Relaxed surfaces of Cu2MgGeTe3S (Cm)

Miller indices refer to the conventional cell with roughly a = 8.3 Å, b = 8.4 Å, c = 7.0 Å, beta = 125.3°. A slab's termination, or an adsorbate's site, needn't be the most stable one. Unless it was free, the lattice is the bulk crystal's, which may come from another functional.

A (010) slab (6 Cu, 3 Ge, 3 Mg, 3 S and 9 Te atoms), relaxed in r2SCAN+rVV10 with the first 8 atoms held:
24
Lattice="6.9873 0 0 -2.1161 6.7709 0 0 0 25.0013" pbc="T T F"
Te 6.218 0.86 11.345
Ge -0.824 3.438 11.345
S 1.353 4.066 11.345
Mg 1.566 6.491 11.345
Cu 2.444 3.399 13.219
Te 4.842 4.249 13.381
Te 2.407 0.864 13.494
Cu 0.008 0.014 13.656
Ge 3.84 0.127 6.823
Te 1.908 4.217 6.98
S 6.084 0.58 7.114
Mg -0.343 2.826 7.676
Cu 0.109 0.034 9.048
Te 2.511 0.863 9.085
Te 4.827 4.249 9.258
Cu 2.365 3.404 9.395
S 5.911 0.724 15.524
Te 1.56 4.213 15.463
Ge 3.704 0.053 15.619
Mg 5.91 3.211 15.831
Cu -1.813 6.523 16.986
Cu 3.117 3.334 17.204
Te 2.497 0.89 17.739
Te 5.142 4.312 18.202

A (010) slab (10 Cu, 5 Ge, 5 Mg, 5 S and 15 Te atoms), relaxed in r2SCAN+rVV10 with the first 16 atoms held:
40
Lattice="6.9873 0 0 -2.1161 6.7709 0 0 0 33.3717" pbc="T T F"
Cu 2.444 3.399 13.219
Te 4.842 4.249 13.381
Te 2.407 0.864 13.494
Cu 0.008 0.014 13.656
Ge 3.728 0.052 15.53
S 5.905 0.681 15.53
Mg -0.869 3.105 15.53
Te 1.666 4.245 15.53
Cu 0.008 0.014 17.405
Te 2.407 0.864 17.567
Te 4.842 4.249 17.679
Cu 2.444 3.399 17.841
Te 6.218 0.86 19.716
Ge -0.824 3.438 19.716
S 1.353 4.066 19.716
Mg 1.566 6.491 19.716
Ge 3.85 0.108 6.74
Te 1.933 4.194 6.917
S 6.088 0.559 7.076
Mg -0.31 2.799 7.625
Cu 0.103 0.004 9.011
Te 2.504 0.841 9.003
Te 4.856 4.221 9.214
Cu 2.401 3.38 9.323
Te 6.23 0.813 11.322
Ge -0.804 3.431 11.311
S 1.426 4.034 11.288
Mg 1.528 6.498 11.257
Cu 2.451 3.416 21.575
Te 4.837 4.254 21.808
Te 2.399 0.88 21.893
Cu 0.002 0.03 22.064
Te 1.566 4.225 23.84
S 5.907 0.733 23.926
Ge 3.701 0.066 24.007
Mg 5.927 3.213 24.242
Cu -1.816 6.527 25.389
Cu 3.134 3.368 25.58
Te 2.496 0.91 26.125
Te 5.156 4.316 26.613
